Relaxed structures from a DFT study of HexSH adsorbed on bare β-Mo2N(001)

They can include metastable forms and reference structures, such as a clean host or a free molecule. Learned potentials proposed many of the starting structures, and made any amorphous part.

A slab (C6H14Mo64N32S), relaxed in r2SCAN+rVV10 with the first 48 atoms held:
117
Lattice="12.0144 0 0 0 12.0144 0 0 0 30" pbc="T T F"
Mo 3.004 0 5
Mo 9.011 0 5
Mo 0 3.004 5
Mo 6.007 3.004 5
Mo 3.004 6.007 5
Mo 9.011 6.007 5
Mo 0 9.011 5
Mo 6.007 9.011 5
N 4.505 1.502 5.111
N 10.513 1.502 5.111
N 1.502 4.505 5.111
N 7.509 4.505 5.111
N 4.505 7.509 5.111
N 10.513 7.509 5.111
N 1.502 10.513 5.111
N 7.509 10.513 5.111
Mo 0 0 5.221
Mo 6.007 0 5.221
Mo 3.004 3.004 5.221
Mo 9.011 3.004 5.221
Mo 0 6.007 5.221
Mo 6.007 6.007 5.221
Mo 3.004 9.011 5.221
Mo 9.011 9.011 5.221
Mo 1.502 1.502 6.975
Mo 7.509 1.502 6.975
Mo 4.505 4.505 6.975
Mo 10.513 4.505 6.975
Mo 1.502 7.509 6.975
Mo 7.509 7.509 6.975
Mo 4.505 10.513 6.975
Mo 10.513 10.513 6.975
N 3.004 0 7.085
N 9.011 0 7.085
N 0 3.004 7.085
N 6.007 3.004 7.085
N 3.004 6.007 7.085
N 9.011 6.007 7.085
N 0 9.011 7.085
N 6.007 9.011 7.085
Mo 4.505 1.502 7.196
Mo 10.513 1.502 7.196
Mo 1.502 4.505 7.196
Mo 7.509 4.505 7.196
Mo 4.505 7.509 7.196
Mo 10.513 7.509 7.196
Mo 1.502 10.513 7.196
Mo 7.509 10.513 7.196
N 1.495 1.502 9.076
N 7.513 1.497 9.072
N 4.503 4.505 9.082
N 10.512 4.5 9.079
N 1.503 7.51 9.082
N 7.51 7.516 9.082
N 4.512 10.514 9.065
N 10.508 10.52 9.069
Mo 12.007 0.01 9.175
Mo 2.997 3.002 9.184
Mo 9.014 2.99 9.188
Mo 0.004 6.008 9.185
Mo 6.003 6.015 9.184
Mo 3.012 9.01 9.178
Mo 9.001 9.024 9.193
Mo 6.018 12.006 9.181
Mo 0.004 3.01 9.307
Mo 6.008 3.008 9.302
Mo 3.002 6.005 9.307
Mo 9.01 6.006 9.304
Mo -0.001 9.012 9.304
Mo 6.007 9.013 9.31
Mo 3.006 12.008 9.305
Mo 9.002 12.005 9.305
Mo 4.509 1.51 10.971
Mo 10.53 1.505 11.034
Mo 1.504 4.506 10.967
Mo 7.499 4.516 10.974
Mo 4.499 7.498 10.967
Mo 10.512 7.504 10.974
Mo 1.502 10.506 10.976
Mo 7.497 10.515 10.986
Mo 1.544 1.505 11.061
Mo 7.499 1.533 11.058
Mo 4.515 4.494 11.071
Mo 10.509 4.535 11.065
Mo 1.478 7.502 11.07
Mo 7.502 7.484 11.068
Mo 4.479 10.502 11.076
Mo 10.519 10.48 11.062
N 5.992 0.012 11.331
N 8.99 3.045 11.336
N 2.99 8.989 11.346
N 0.029 11.986 11.313
N 3.009 3.012 11.375
N 0 6.002 11.379
N 5.992 6.008 11.376
N 9.008 8.988 11.359
H 4.752 9.686 13.198
H 7.308 10.065 13.193
H 9.674 11.111 13.194
S 10.7 1.803 13.539
H 11.822 1.117 13.847
H 4.57 11.361 13.846
H 7.047 11.685 13.879
C 4.714 10.311 14.113
C 7.227 10.638 14.145
H 8.567 1.126 14.231
C 9.688 11.278 14.289
C 9.552 0.753 14.524
H 3.833 9.976 14.663
H 10.653 10.928 14.665
H 8.811 9.418 14.93
C 6.009 10.1 14.885
C 8.539 10.477 14.902
H 6.148 9.034 15.095
H 9.711 1.011 15.574
H 5.941 10.603 15.855
H 8.395 10.789 15.944

A slab (C6H14Mo64N32S), relaxed in r2SCAN+rVV10 with the first 48 atoms held:
117
Lattice="12.0144 0 0 0 12.0144 0 0 0 30" pbc="T T F"
Mo 3.004 0 5
Mo 9.011 0 5
Mo 0 3.004 5
Mo 6.007 3.004 5
Mo 3.004 6.007 5
Mo 9.011 6.007 5
Mo 0 9.011 5
Mo 6.007 9.011 5
N 4.505 1.502 5.111
N 10.513 1.502 5.111
N 1.502 4.505 5.111
N 7.509 4.505 5.111
N 4.505 7.509 5.111
N 10.513 7.509 5.111
N 1.502 10.513 5.111
N 7.509 10.513 5.111
Mo 0 0 5.221
Mo 6.007 0 5.221
Mo 3.004 3.004 5.221
Mo 9.011 3.004 5.221
Mo 0 6.007 5.221
Mo 6.007 6.007 5.221
Mo 3.004 9.011 5.221
Mo 9.011 9.011 5.221
Mo 1.502 1.502 6.975
Mo 7.509 1.502 6.975
Mo 4.505 4.505 6.975
Mo 10.513 4.505 6.975
Mo 1.502 7.509 6.975
Mo 7.509 7.509 6.975
Mo 4.505 10.513 6.975
Mo 10.513 10.513 6.975
N 3.004 0 7.085
N 9.011 0 7.085
N 0 3.004 7.085
N 6.007 3.004 7.085
N 3.004 6.007 7.085
N 9.011 6.007 7.085
N 0 9.011 7.085
N 6.007 9.011 7.085
Mo 4.505 1.502 7.196
Mo 10.513 1.502 7.196
Mo 1.502 4.505 7.196
Mo 7.509 4.505 7.196
Mo 4.505 7.509 7.196
Mo 10.513 7.509 7.196
Mo 1.502 10.513 7.196
Mo 7.509 10.513 7.196
N 4.502 10.514 9.032
N 1.503 1.502 9.067
N 7.505 1.495 9.082
N 4.505 4.503 9.081
N 10.514 4.505 9.086
N 1.508 7.513 9.08
N 7.508 7.512 9.082
N 10.514 10.515 9.078
Mo 12.011 0.007 9.184
Mo 3.003 3 9.185
Mo 9.01 2.994 9.196
Mo 0.007 6.015 9.19
Mo 6.005 6.008 9.188
Mo 3.021 9.026 9.171
Mo 9.012 9.012 9.186
Mo 5.988 11.997 9.181
Mo 9.011 -0.001 9.307
Mo -0.001 3.003 9.31
Mo 6.007 3.003 9.306
Mo 3.006 6.008 9.306
Mo 9.009 6.006 9.308
Mo 0.007 9.015 9.304
Mo 6.002 9.017 9.318
Mo 3.01 12.006 9.323
Mo 4.511 1.516 10.979
Mo 10.516 1.504 10.983
Mo 1.502 4.504 10.967
Mo 7.506 4.513 10.97
Mo 4.495 7.497 10.972
Mo 10.507 7.51 10.969
Mo 1.492 10.502 10.974
Mo 7.536 10.524 10.965
Mo 1.511 1.495 11.062
Mo 7.535 1.536 11.069
Mo 4.516 4.513 11.07
Mo 10.511 4.515 11.071
Mo 1.468 7.476 11.07
Mo 7.509 7.507 11.068
Mo 4.536 10.499 11.123
Mo 10.512 10.491 11.066
N 6.034 0.026 11.319
N 2.978 8.999 11.308
N -0.001 12.009 11.345
N 3 3.014 11.358
N 9.017 3.026 11.38
N 6.009 6.014 11.374
N 12.001 5.996 11.384
N 9.006 9.004 11.376
H 3.772 0.985 13.3
H 10.924 1.985 13.289
H 1.322 1.582 13.432
S 4.894 10.173 13.612
H 2.158 11.277 13.928
H 11.768 11.682 13.931
H 3.722 9.644 14.025
H 9.767 1.072 14.293
C 10.756 1.53 14.284
H 5.831 0.153 14.397
C 3.731 0.661 14.356
C 1.238 1.121 14.439
C 2.346 0.097 14.62
C 11.859 0.533 14.596
C 4.865 11.711 14.625
H 3.9 1.561 14.957
H 10.755 2.374 14.979
H 1.381 1.963 15.127
H 11.742 0.155 15.618
H 2.299 11.695 15.634
H 4.882 11.381 15.665

A slab (C6H14Mo64N32S), relaxed in r2SCAN+rVV10 with the first 48 atoms held:
117
Lattice="12.0144 0 0 0 12.0144 0 0 0 30" pbc="T T F"
Mo 3.004 0 5
Mo 9.011 0 5
Mo 0 3.004 5
Mo 6.007 3.004 5
Mo 3.004 6.007 5
Mo 9.011 6.007 5
Mo 0 9.011 5
Mo 6.007 9.011 5
N 4.505 1.502 5.111
N 10.513 1.502 5.111
N 1.502 4.505 5.111
N 7.509 4.505 5.111
N 4.505 7.509 5.111
N 10.513 7.509 5.111
N 1.502 10.513 5.111
N 7.509 10.513 5.111
Mo 0 0 5.221
Mo 6.007 0 5.221
Mo 3.004 3.004 5.221
Mo 9.011 3.004 5.221
Mo 0 6.007 5.221
Mo 6.007 6.007 5.221
Mo 3.004 9.011 5.221
Mo 9.011 9.011 5.221
Mo 1.502 1.502 6.975
Mo 7.509 1.502 6.975
Mo 4.505 4.505 6.975
Mo 10.513 4.505 6.975
Mo 1.502 7.509 6.975
Mo 7.509 7.509 6.975
Mo 4.505 10.513 6.975
Mo 10.513 10.513 6.975
N 3.004 0 7.085
N 9.011 0 7.085
N 0 3.004 7.085
N 6.007 3.004 7.085
N 3.004 6.007 7.085
N 9.011 6.007 7.085
N 0 9.011 7.085
N 6.007 9.011 7.085
Mo 4.505 1.502 7.196
Mo 10.513 1.502 7.196
Mo 1.502 4.505 7.196
Mo 7.509 4.505 7.196
Mo 4.505 7.509 7.196
Mo 10.513 7.509 7.196
Mo 1.502 10.513 7.196
Mo 7.509 10.513 7.196
N 1.497 1.497 9.081
N 7.513 1.508 9.087
N 4.508 4.507 9.085
N 10.509 4.512 9.071
Mo 12.009 6.015 9.123
N 1.504 7.503 9.053
N 7.509 7.515 9.077
N 4.499 10.507 9.087
N 10.506 10.513 9.058
Mo 12.005 0.001 9.182
Mo 3.012 2.992 9.188
Mo 9.018 3.016 9.192
Mo 6.013 6.009 9.189
Mo 2.988 8.983 9.204
Mo 9.003 9.014 9.175
Mo 6.008 12.011 9.189
Mo 3.012 0.009 9.306
Mo 0.009 3.012 9.303
Mo 6.008 3.006 9.312
Mo 3 6.02 9.317
Mo 8.992 5.994 9.303
Mo 0.006 9.022 9.288
Mo 6.006 9.018 9.312
Mo 9.006 12.012 9.303
Mo 4.509 1.501 10.976
Mo 10.522 1.502 10.966
Mo 1.509 4.487 10.97
Mo 7.509 4.507 10.971
Mo 4.511 7.51 10.982
Mo 10.574 7.554 11.014
Mo 1.516 10.536 10.963
Mo 7.521 10.518 10.978
Mo 1.508 1.534 11.07
Mo 7.513 1.488 11.072
Mo 10.458 4.441 11.063
Mo 4.482 4.518 11.072
Mo 7.471 7.482 11.065
Mo 1.455 7.609 11.109
Mo 4.517 10.542 11.076
Mo 10.53 10.517 11.054
N 0.014 5.924 11.204
N 8.976 9.014 11.312
N 0.013 0.014 11.354
N 6.009 0.011 11.379
N 3.027 2.995 11.379
N 8.983 2.974 11.393
N 5.995 5.986 11.383
N 3.046 9.031 11.37
S 11.919 7.913 13.111
H 10.321 10.579 13.329
H 7.917 10.489 13.499
H 5.392 10.499 13.619
H 6.715 8.345 13.809
H 9.218 8.355 13.87
H 11.829 6.923 14.048
H 0.604 9.996 14.018
C 11.806 9.322 14.296
C 10.472 10.048 14.291
H 4.534 9.244 14.526
C 5.412 9.893 14.536
C 7.945 9.97 14.478
C 6.706 9.098 14.613
C 9.25 9.19 14.579
H 10.546 10.866 15.017
H 7.923 10.776 15.222
H 0.011 8.896 15.278
H 5.317 10.588 15.375
H 6.748 8.539 15.555
H 9.341 8.751 15.58

A slab (C6H14Mo64N32S), relaxed in r2SCAN+rVV10 with the first 48 atoms held:
117
Lattice="12.0144 0 0 0 12.0144 0 0 0 30" pbc="T T F"
Mo 3.004 0 5
Mo 9.011 0 5
Mo 0 3.004 5
Mo 6.007 3.004 5
Mo 3.004 6.007 5
Mo 9.011 6.007 5
Mo 0 9.011 5
Mo 6.007 9.011 5
N 4.505 1.502 5.111
N 10.513 1.502 5.111
N 1.502 4.505 5.111
N 7.509 4.505 5.111
N 4.505 7.509 5.111
N 10.513 7.509 5.111
N 1.502 10.513 5.111
N 7.509 10.513 5.111
Mo 0 0 5.221
Mo 6.007 0 5.221
Mo 3.004 3.004 5.221
Mo 9.011 3.004 5.221
Mo 0 6.007 5.221
Mo 6.007 6.007 5.221
Mo 3.004 9.011 5.221
Mo 9.011 9.011 5.221
Mo 1.502 1.502 6.975
Mo 7.509 1.502 6.975
Mo 4.505 4.505 6.975
Mo 10.513 4.505 6.975
Mo 1.502 7.509 6.975
Mo 7.509 7.509 6.975
Mo 4.505 10.513 6.975
Mo 10.513 10.513 6.975
N 3.004 0 7.085
N 9.011 0 7.085
N 0 3.004 7.085
N 6.007 3.004 7.085
N 3.004 6.007 7.085
N 9.011 6.007 7.085
N 0 9.011 7.085
N 6.007 9.011 7.085
Mo 4.505 1.502 7.196
Mo 10.513 1.502 7.196
Mo 1.502 4.505 7.196
Mo 7.509 4.505 7.196
Mo 4.505 7.509 7.196
Mo 10.513 7.509 7.196
Mo 1.502 10.513 7.196
Mo 7.509 10.513 7.196
N 1.5 1.505 9.072
N 7.508 1.49 9.063
N 4.495 4.503 9.063
N 10.502 4.5 9.081
N 1.498 7.516 9.083
N 7.508 7.499 9.087
N 4.507 10.514 9.073
N 10.522 10.514 9.084
Mo 0.015 0.006 9.194
Mo 6.006 0.004 9.162
Mo 3.01 2.998 9.155
Mo 8.996 2.988 9.197
Mo 5.999 5.987 9.197
Mo 12.006 6.016 9.186
Mo 3.005 9.027 9.187
Mo 9.022 9 9.185
Mo 9.012 0.001 9.3
Mo 6.023 3.021 9.259
Mo 12.011 3.006 9.307
Mo 3.004 6.006 9.301
Mo 9.031 6.025 9.307
Mo 6.012 9.009 9.306
Mo 12.011 9.007 9.313
Mo 2.971 11.98 9.255
Mo 4.544 1.543 11.031
Mo 10.523 1.505 10.984
Mo 1.504 4.503 10.97
Mo 7.47 4.468 11.006
Mo 4.505 7.515 10.981
Mo 10.507 7.505 10.977
Mo 1.507 10.517 10.993
Mo 7.503 10.501 10.97
Mo 1.505 1.437 11.063
Mo 7.475 1.613 11.08
Mo 4.622 4.491 11.088
Mo 10.573 4.533 11.069
Mo 1.517 7.476 11.068
Mo 7.529 7.562 11.073
Mo 4.452 10.507 11.066
Mo 10.481 10.514 11.069
N 2.959 3.045 11.263
N 9.082 3.032 11.331
N 6.033 6.086 11.343
N 6.048 11.965 11.275
H 3.056 0.055 11.369
N 0.008 6.034 11.388
N 2.982 8.987 11.369
N 9.033 9.01 11.391
N 11.991 11.988 11.378
S 5.943 2.96 12.644
H 10.473 1.862 13.419
H 8.126 1.062 13.564
H 10.857 4.354 13.703
H 0.289 3.413 14.099
H 8.611 3.42 14.091
C 10.428 2.349 14.414
C 11.273 3.609 14.401
C 5.965 2.867 14.501
C 8.082 1.4 14.614
H 6.035 0.733 14.706
C 8.97 2.625 14.756
H 4.918 2.924 14.804
H 6.476 3.769 14.838
C 6.623 1.601 15.025
H 10.85 1.612 15.106
H 8.497 0.566 15.19
H 11.283 4.087 15.384
H 8.909 3.022 15.778
H 6.556 1.639 16.119

A slab (C6H14Mo64N32S), relaxed in r2SCAN+rVV10 with the first 48 atoms held:
117
Lattice="12.0144 0 0 0 12.0144 0 0 0 30" pbc="T T F"
Mo 3.004 0 5
Mo 9.011 0 5
Mo 0 3.004 5
Mo 6.007 3.004 5
Mo 3.004 6.007 5
Mo 9.011 6.007 5
Mo 0 9.011 5
Mo 6.007 9.011 5
N 4.505 1.502 5.111
N 10.513 1.502 5.111
N 1.502 4.505 5.111
N 7.509 4.505 5.111
N 4.505 7.509 5.111
N 10.513 7.509 5.111
N 1.502 10.513 5.111
N 7.509 10.513 5.111
Mo 0 0 5.221
Mo 6.007 0 5.221
Mo 3.004 3.004 5.221
Mo 9.011 3.004 5.221
Mo 0 6.007 5.221
Mo 6.007 6.007 5.221
Mo 3.004 9.011 5.221
Mo 9.011 9.011 5.221
Mo 1.502 1.502 6.975
Mo 7.509 1.502 6.975
Mo 4.505 4.505 6.975
Mo 10.513 4.505 6.975
Mo 1.502 7.509 6.975
Mo 7.509 7.509 6.975
Mo 4.505 10.513 6.975
Mo 10.513 10.513 6.975
N 3.004 0 7.085
N 9.011 0 7.085
N 0 3.004 7.085
N 6.007 3.004 7.085
N 3.004 6.007 7.085
N 9.011 6.007 7.085
N 0 9.011 7.085
N 6.007 9.011 7.085
Mo 4.505 1.502 7.196
Mo 10.513 1.502 7.196
Mo 1.502 4.505 7.196
Mo 7.509 4.505 7.196
Mo 4.505 7.509 7.196
Mo 10.513 7.509 7.196
Mo 1.502 10.513 7.196
Mo 7.509 10.513 7.196
N 1.504 1.516 9.065
N 7.508 1.5 9.072
Mo 3.007 3.004 9.147
N 4.501 4.506 9.071
N 10.501 4.505 9.079
N 1.503 7.518 9.084
N 7.508 7.498 9.085
N 4.515 10.514 9.064
N 10.523 10.515 9.088
Mo 0.023 0.008 9.2
Mo 6.006 0.003 9.157
Mo 8.991 3 9.188
Mo 6.004 5.988 9.19
Mo 12.008 6.013 9.185
Mo 3.011 9.031 9.197
Mo 9.018 9 9.185
Mo 0 3.005 9.298
Mo 6.032 3.03 9.258
Mo 3.002 6.013 9.306
Mo 9.021 6.015 9.314
Mo 6.006 9.013 9.304
Mo 11.992 8.99 9.305
Mo 2.988 11.997 9.259
Mo 9.01 12.008 9.306
Mo 4.464 1.458 11.02
Mo 10.503 1.502 10.972
Mo 1.509 4.51 10.979
Mo 7.507 4.5 10.993
Mo 4.509 7.502 10.979
Mo 10.518 7.52 10.976
Mo 7.512 10.517 10.978
Mo 1.546 10.553 11.012
Mo 1.508 1.368 11.082
Mo 7.514 1.56 11.066
Mo 4.579 4.525 11.065
Mo 10.549 4.498 11.068
Mo 1.494 7.469 11.068
Mo 7.504 7.545 11.069
Mo 4.392 10.54 11.087
Mo 10.457 10.5 11.073
N 2.968 3.041 11.238
N 2.988 8.94 11.344
N 6.048 11.976 11.265
H 5.961 2.964 11.365
N 9.038 3.027 11.371
N 6.04 6.04 11.377
N 11.995 6.018 11.373
N 9.009 8.992 11.388
N 11.929 11.984 11.353
S 3.01 0.052 12.661
H 1.36 4.429 13.313
H 11.001 3.644 13.633
H 3.262 2.88 13.657
H 11.163 5.381 14
H 0.949 2.096 14.07
C 0.954 4.216 14.327
C 11.459 4.378 14.314
C 2.855 0.114 14.518
H 1.783 0.056 14.715
C 2.937 2.69 14.685
C 1.421 2.829 14.741
H 3.324 11.212 14.877
H 4.57 1.319 14.959
H 1.416 4.978 14.964
C 3.491 1.343 15.147
H 3.393 3.475 15.297
H 11.035 4.197 15.306
H 1.05 2.608 15.751
H 3.362 1.244 16.232

A slab (C6H14Mo64N32S), relaxed in rev-vdW-DF2 with the first 48 atoms held:
117
Lattice="12.0456 0 0 0 12.0456 0 0 0 30.078" pbc="T T F"
Mo 3.012 0 5.013
Mo 9.034 0 5.013
Mo 0 3.012 5.013
Mo 6.023 3.012 5.013
Mo 3.012 6.023 5.013
Mo 9.034 6.023 5.013
Mo 0 9.034 5.013
Mo 6.023 9.034 5.013
N 4.517 1.506 5.124
N 10.54 1.506 5.124
N 1.506 4.517 5.124
N 7.529 4.517 5.124
N 4.517 7.529 5.124
N 10.54 7.529 5.124
N 1.506 10.54 5.124
N 7.529 10.54 5.124
Mo 0 0 5.235
Mo 6.023 0 5.235
Mo 3.012 3.012 5.235
Mo 9.034 3.012 5.235
Mo 0 6.023 5.235
Mo 6.023 6.023 5.235
Mo 3.012 9.034 5.235
Mo 9.034 9.034 5.235
Mo 1.506 1.506 6.993
Mo 7.529 1.506 6.993
Mo 4.517 4.517 6.993
Mo 10.54 4.517 6.993
Mo 1.506 7.529 6.993
Mo 7.529 7.529 6.993
Mo 4.517 10.54 6.993
Mo 10.54 10.54 6.993
N 3.012 0 7.103
N 9.034 0 7.103
N 0 3.012 7.103
N 6.023 3.012 7.103
N 3.012 6.023 7.103
N 9.034 6.023 7.103
N 0 9.034 7.103
N 6.023 9.034 7.103
Mo 4.517 1.506 7.215
Mo 10.54 1.506 7.215
Mo 1.506 4.517 7.215
Mo 7.529 4.517 7.215
Mo 4.517 7.529 7.215
Mo 10.54 7.529 7.215
Mo 1.506 10.54 7.215
Mo 7.529 10.54 7.215
N 1.501 1.506 9.103
N 7.533 1.503 9.104
N 4.516 4.516 9.108
N 10.54 4.513 9.104
N 1.505 7.528 9.109
N 7.529 7.533 9.107
N 4.522 10.541 9.103
N 10.536 10.545 9.092
Mo 12.039 0.009 9.202
Mo 3.009 3.01 9.207
Mo 9.038 3.005 9.21
Mo 0.001 6.024 9.207
Mo 6.019 6.028 9.206
Mo 3.013 9.03 9.205
Mo 9.027 9.043 9.212
Mo 6.032 12.043 9.213
Mo 0.005 3.018 9.323
Mo 6.024 3.016 9.325
Mo 3.01 6.022 9.328
Mo 9.032 6.021 9.325
Mo 0 9.037 9.326
Mo 6.023 9.036 9.327
Mo 3.013 12.044 9.324
Mo 9.025 12.037 9.321
Mo 4.518 1.508 11.014
Mo 1.507 4.519 11.009
Mo 7.519 4.525 11.016
Mo 4.512 7.525 11.01
Mo 10.54 7.524 11.014
Mo 1.51 10.537 11.017
Mo 7.519 10.539 11.015
Mo 1.542 1.518 11.096
Mo 7.514 1.514 11.096
Mo 10.55 1.508 11.069
Mo 4.524 4.512 11.105
Mo 10.546 4.543 11.098
Mo 1.498 7.533 11.105
Mo 7.522 7.506 11.102
Mo 4.497 10.54 11.101
Mo 10.541 10.518 11.095
N 0.029 12.024 11.339
N 6.009 0.004 11.383
N 3.018 3.021 11.394
N 9.011 3.049 11.35
N 0.005 6.026 11.392
N 6.008 6.025 11.394
N 3.011 9.024 11.384
N 9.028 9.016 11.378
H 9.719 11.131 13.104
H 7.345 10.473 13.324
H 4.836 9.823 13.537
S 10.675 1.803 13.581
H 11.873 1.227 13.882
C 9.859 11.2 14.214
H 8.616 0.943 14.344
C 7.41 10.479 14.443
H 10.893 10.9 14.447
H 6.672 8.454 14.548
C 9.644 0.615 14.564
H 9.144 9.206 14.569
C 4.974 9.794 14.638
H 7.075 11.489 14.738
C 8.858 10.233 14.855
H 4.268 9.044 15.021
C 6.421 9.444 14.97
H 4.69 10.779 15.04
H 9.851 0.821 15.626
H 8.939 10.288 15.956
H 6.543 9.356 16.064

A slab (C6H14Mo64N32S), relaxed in vdW-DF2 with the first 48 atoms held:
117
Lattice="12.3616 0 0 0 12.3616 0 0 0 30.867" pbc="T T F"
Mo 3.091 0 5.144
Mo 9.271 0 5.144
Mo 0 3.091 5.144
Mo 6.181 3.091 5.144
Mo 3.091 6.181 5.144
Mo 9.271 6.181 5.144
Mo 0 9.271 5.144
Mo 6.181 9.271 5.144
N 4.635 1.545 5.259
N 10.817 1.545 5.259
N 1.545 4.635 5.259
N 7.726 4.635 5.259
N 4.635 7.726 5.259
N 10.817 7.726 5.259
N 1.545 10.817 5.259
N 7.726 10.817 5.259
Mo 0 0 5.372
Mo 6.181 0 5.372
Mo 3.091 3.091 5.372
Mo 9.271 3.091 5.372
Mo 0 6.181 5.372
Mo 6.181 6.181 5.372
Mo 3.091 9.271 5.372
Mo 9.271 9.271 5.372
Mo 1.545 1.545 7.177
Mo 7.726 1.545 7.177
Mo 4.635 4.635 7.177
Mo 10.817 4.635 7.177
Mo 1.545 7.726 7.177
Mo 7.726 7.726 7.177
Mo 4.635 10.817 7.177
Mo 10.817 10.817 7.177
N 3.091 0 7.29
N 9.271 0 7.29
N 0 3.091 7.29
N 6.181 3.091 7.29
N 3.091 6.181 7.29
N 9.271 6.181 7.29
N 0 9.271 7.29
N 6.181 9.271 7.29
Mo 4.635 1.545 7.404
Mo 10.817 1.545 7.404
Mo 1.545 4.635 7.404
Mo 7.726 4.635 7.404
Mo 4.635 7.726 7.404
Mo 10.817 7.726 7.404
Mo 1.545 10.817 7.404
Mo 7.726 10.817 7.404
N 10.814 10.825 9.344
N 1.537 1.544 9.355
N 7.733 1.544 9.356
N 4.632 4.633 9.364
N 10.815 4.628 9.356
N 1.543 7.723 9.364
N 7.728 7.732 9.363
N 4.64 10.818 9.36
Mo 6.19 -0.001 9.465
Mo 12.353 0.012 9.457
Mo 3.085 3.087 9.459
Mo 9.28 3.08 9.465
Mo -0.001 6.179 9.459
Mo 6.177 6.186 9.459
Mo 3.092 9.266 9.458
Mo 9.268 9.281 9.464
Mo 0.005 3.096 9.619
Mo 6.185 3.097 9.615
Mo 3.092 6.183 9.62
Mo 9.266 6.176 9.614
Mo 0.002 9.275 9.614
Mo 6.177 9.269 9.619
Mo 3.089 12.358 9.613
Mo 9.263 12.354 9.615
Mo 4.639 1.544 11.32
Mo 1.547 4.641 11.317
Mo 7.72 4.638 11.326
Mo 4.631 7.723 11.323
Mo 10.816 7.722 11.321
Mo 1.544 10.818 11.326
Mo 7.715 10.812 11.315
Mo 7.697 1.538 11.404
Mo 10.825 1.542 11.391
Mo 1.597 1.573 11.405
Mo 4.647 4.633 11.415
Mo 10.833 4.674 11.405
Mo 1.54 7.74 11.415
Mo 7.72 7.7 11.413
Mo 4.613 10.819 11.41
Mo 10.805 10.779 11.398
N 0.031 12.337 11.639
N 3.107 3.106 11.706
N 9.245 3.128 11.65
N 0.012 6.192 11.702
N 6.168 6.185 11.705
N 3.094 9.265 11.698
N 9.258 9.251 11.695
N 6.167 12.354 11.703
H 10.156 11.303 13.694
S 10.909 1.821 14.042
H 7.671 10.761 13.985
H 5.165 9.929 14.231
H 12.105 1.273 14.364
H 8.843 0.841 14.709
C 10.199 11.485 14.781
C 9.859 0.596 15.023
H 7.172 8.574 14.988
C 7.753 10.655 15.081
H 11.228 11.286 15.096
H 9.565 9.474 15.192
C 5.364 9.739 15.292
C 6.864 9.479 15.528
C 9.238 10.484 15.466
H 7.356 11.588 15.499
H 4.757 8.88 15.588
H 5.021 10.61 15.857
H 9.973 0.87 16.073
H 7.037 9.28 16.592
H 9.34 10.561 16.555

A slab (C6H14Mo64N32S), relaxed in rev-vdW-DF2 with the first 48 atoms held:
117
Lattice="12.0456 0 0 0 12.0456 0 0 0 30.078" pbc="T T F"
Mo 3.012 0 5.013
Mo 9.034 0 5.013
Mo 0 3.012 5.013
Mo 6.023 3.012 5.013
Mo 3.012 6.023 5.013
Mo 9.034 6.023 5.013
Mo 0 9.034 5.013
Mo 6.023 9.034 5.013
N 4.517 1.506 5.124
N 10.54 1.506 5.124
N 1.506 4.517 5.124
N 7.529 4.517 5.124
N 4.517 7.529 5.124
N 10.54 7.529 5.124
N 1.506 10.54 5.124
N 7.529 10.54 5.124
Mo 0 0 5.235
Mo 6.023 0 5.235
Mo 3.012 3.012 5.235
Mo 9.034 3.012 5.235
Mo 0 6.023 5.235
Mo 6.023 6.023 5.235
Mo 3.012 9.034 5.235
Mo 9.034 9.034 5.235
Mo 1.506 1.506 6.993
Mo 7.529 1.506 6.993
Mo 4.517 4.517 6.993
Mo 10.54 4.517 6.993
Mo 1.506 7.529 6.993
Mo 7.529 7.529 6.993
Mo 4.517 10.54 6.993
Mo 10.54 10.54 6.993
N 3.012 0 7.103
N 9.034 0 7.103
N 0 3.012 7.103
N 6.023 3.012 7.103
N 3.012 6.023 7.103
N 9.034 6.023 7.103
N 0 9.034 7.103
N 6.023 9.034 7.103
Mo 4.517 1.506 7.215
Mo 10.54 1.506 7.215
Mo 1.506 4.517 7.215
Mo 7.529 4.517 7.215
Mo 4.517 7.529 7.215
Mo 10.54 7.529 7.215
Mo 1.506 10.54 7.215
Mo 7.529 10.54 7.215
N 1.505 1.513 9.089
N 7.527 1.504 9.102
N 4.513 4.517 9.101
N 10.533 4.519 9.105
N 1.506 7.534 9.107
N 7.529 7.521 9.108
N 4.522 10.539 9.09
N 10.546 10.541 9.109
Mo 0.016 0.004 9.216
Mo 6.018 0.001 9.196
Mo 3.011 3.009 9.193
Mo 9.019 3.011 9.208
Mo 6.023 6.01 9.21
Mo 12.043 6.028 9.21
Mo 3.015 9.049 9.214
Mo 9.04 9.027 9.207
Mo -0.001 3.013 9.317
Mo 6.041 3.031 9.281
Mo 3.011 6.028 9.326
Mo 9.038 6.026 9.33
Mo 6.022 9.036 9.323
Mo 12.025 9.014 9.32
Mo 3.003 12.035 9.278
Mo 9.035 12.042 9.326
Mo 10.531 1.507 11.015
Mo 1.507 4.525 11.023
Mo 7.527 4.513 11.031
Mo 4.519 7.52 11.019
Mo 10.545 7.537 11.015
Mo 7.536 10.54 11.02
Mo 1.532 1.4 11.114
Mo 4.477 1.463 11.064
Mo 7.537 1.549 11.101
Mo 4.572 4.536 11.098
Mo 10.563 4.51 11.097
Mo 1.495 7.5 11.1
Mo 7.524 7.554 11.1
Mo 10.5 10.525 11.102
Mo 1.553 10.583 11.05
Mo 4.428 10.581 11.121
N 2.982 3.054 11.298
N 6.069 12.015 11.315
H 5.983 2.975 11.377
N 9.055 3.032 11.391
N 6.049 6.048 11.394
N 12.026 6.031 11.395
N 3.006 8.972 11.356
N 9.035 9.017 11.402
N 11.974 12.03 11.363
S 3.002 0.024 12.668
H 1.414 4.417 13.409
H 3.326 2.818 13.747
H 11.065 3.722 13.816
H 0.971 2.087 14.152
H 11.308 5.453 14.199
C 1.041 4.211 14.447
C 2.83 0.035 14.536
C 11.58 4.428 14.494
H 1.745 0.001 14.715
C 2.988 2.61 14.776
C 1.473 2.8 14.837
H 3.271 11.131 14.869
H 4.585 1.176 15.032
H 1.559 4.956 15.075
C 3.497 1.229 15.206
H 3.474 3.369 15.413
H 11.185 4.25 15.507
H 1.096 2.572 15.852
H 3.35 1.103 16.295
